Relaxed crystal structures

AgSbTeO6 (P-31c), relaxed in r2SCANh:
{"group": "P-31c", "cell": {"a": 5.228, "c": 10.458}, "sites": [["Ag", "2b", 0, 0, 0], ["Sb", "2c", "1/3", "2/3", 0.25], ["Te", "2d", "2/3", "1/3", 0.25], ["O", "12i", 0.0084, 0.3821, 0.6469]]}

AgSbO3 (R-3), relaxed in r2SCANh:
{"group": "R-3", "cell": {"a": 5.319, "c": 16.791}, "sites": [["Ag", "6c", 0, 0, 0.3609], ["Sb", "6c", 0, 0, 0.1629], ["O", "18f", 0.3268, 0.0487, 0.2328]]}

Sb2O5 (C2/c), relaxed in r2SCANh:
{"group": "C2/c", "cell": {"a": 12.647, "b": 4.783, "c": 5.428, "beta": 103.78}, "sites": [["Sb", "8f", 0.1382, 0.2585, 0.2805], ["O", "4e", 0, 0.082, 0.25], ["O", "8f", 0.1036, 0.4162, 0.9521], ["O", "8f", 0.2973, 0.421, 0.3767]]}

TeO3 (R-3c), relaxed in r2SCANh:
{"group": "R-3c", "cell": {"a": 4.919, "c": 13.029}, "sites": [["Te", "6b", 0, 0, 0], ["O", "18e", 0.6338, 0, 0.25]]}

Ag2TeO3 (P21/c), relaxed in r2SCANh:
{"group": "P2_1/a", "cell": {"a": 7.06, "b": 10.58, "c": 4.925, "beta": 92.47}, "sites": [["Ag", "4e", 0.1181, 0.2555, 0.2471], ["Ag", "4e", 0.1213, 0.9236, 0.2464], ["Te", "4e", 0.1389, 0.5965, 0.2531], ["O", "4e", 0.1284, 0.6095, 0.6331], ["O", "4e", 0.3049, 0.7339, 0.2176], ["O", "4e", 0.3232, 0.4693, 0.2495]]}

AgTeO3 (R3), relaxed in r2SCANh:
{"group": "R3", "cell": {"a": 5.533, "c": 16.319}, "sites": [["Ag", "3a", 0, 0, 0.359], ["Ag", "3a", 0, 0, 0.6338], ["Te", "3a", 0, 0, 0.1554], ["Te", "3a", 0, 0, 0.8344], ["O", "9b", 0.2713, -0.0215, 0.2209], ["O", "9b", 0.3336, 0.2551, 0.0898]]}

AgSbTeO6 (Imma), relaxed in r2SCANh:
{"group": "Imma", "cell": {"a": 7.182, "b": 7.149, "c": 10.173}, "sites": [["Ag", "4b", 0, 0, 0.5], ["Te", "4a", 0, 0, 0], ["Sb", "4c", 0.25, 0.25, 0.25], ["O", "4e", 0, 0.25, 0.9331], ["O", "4e", 0, 0.25, 0.3261], ["O", "16j", 0.1937, 0.0513, 0.1223]]}
